Relaxed surfaces of TaCFe5 (P4/mmm)

Miller indices refer to the conventional cell with roughly a = 3.0 Å, c = 9.0 Å. A slab's termination, or an adsorbate's site, needn't be the most stable one. Unless it was free, the lattice is the bulk crystal's, which may come from another functional.

A (001) slab (2 C, 10 Fe and 2 Ta atoms, net moment 26.3 μB), relaxed in r2SCAN with the first 6 atoms held:
14
Lattice="3.0367 0 0 0 3.0367 0 0 0 31.1381" pbc="T T F"
Fe 1.518 1.518 12.649
Ta 0 0 14.596
C 1.518 1.518 14.596
Fe 1.518 1.518 16.542
Fe 0 0 17.779
Fe 1.518 1.518 19.142
Fe 1.518 1.518 7.456
Fe 0 0 8.67
Fe 1.518 1.518 10.047
Fe 0 0 11.417
Fe 0 0 20.485
Fe 1.518 1.518 21.72
Ta 0 0 23.462
C 1.518 1.518 23.771

A (110) slab (5 C, 25 Fe and 5 Ta atoms, net moment 66.1 μB), relaxed in r2SCAN:
35
Lattice="4.2946 0 0 0 9.0923 0 0 0 23.4892" pbc="T T F"
C 2.147 0 7.216
Ta 0 0 7.497
Fe 2.147 1.918 7.569
Fe 0 3.174 7.585
Fe 2.147 4.546 7.612
Fe 0 5.918 7.585
Fe 2.147 7.175 7.569
C 0 0 9.553
Ta 2.147 0 9.601
Fe 0 1.947 9.611
Fe 0 4.546 9.641
Fe 0 7.145 9.611
Fe 2.147 3.181 9.653
Fe 2.147 5.912 9.653
Ta 0 0 11.745
C 2.147 0 11.745
Fe 2.147 1.939 11.745
Fe 0 3.173 11.745
Fe 2.147 4.546 11.745
Fe 0 5.919 11.745
Fe 2.147 7.154 11.745
Fe 2.147 3.181 13.836
Fe 0 4.546 13.849
Fe 2.147 5.912 13.836
C 0 0 13.937
Ta 2.147 0 13.888
Fe 0 1.947 13.878
Fe 0 7.145 13.878
Fe 2.147 1.918 15.92
Fe 0 3.174 15.904
Fe 2.147 4.546 15.878
Fe 0 5.918 15.904
Fe 2.147 7.175 15.92
Ta 0 0 15.992
C 2.147 0 16.273
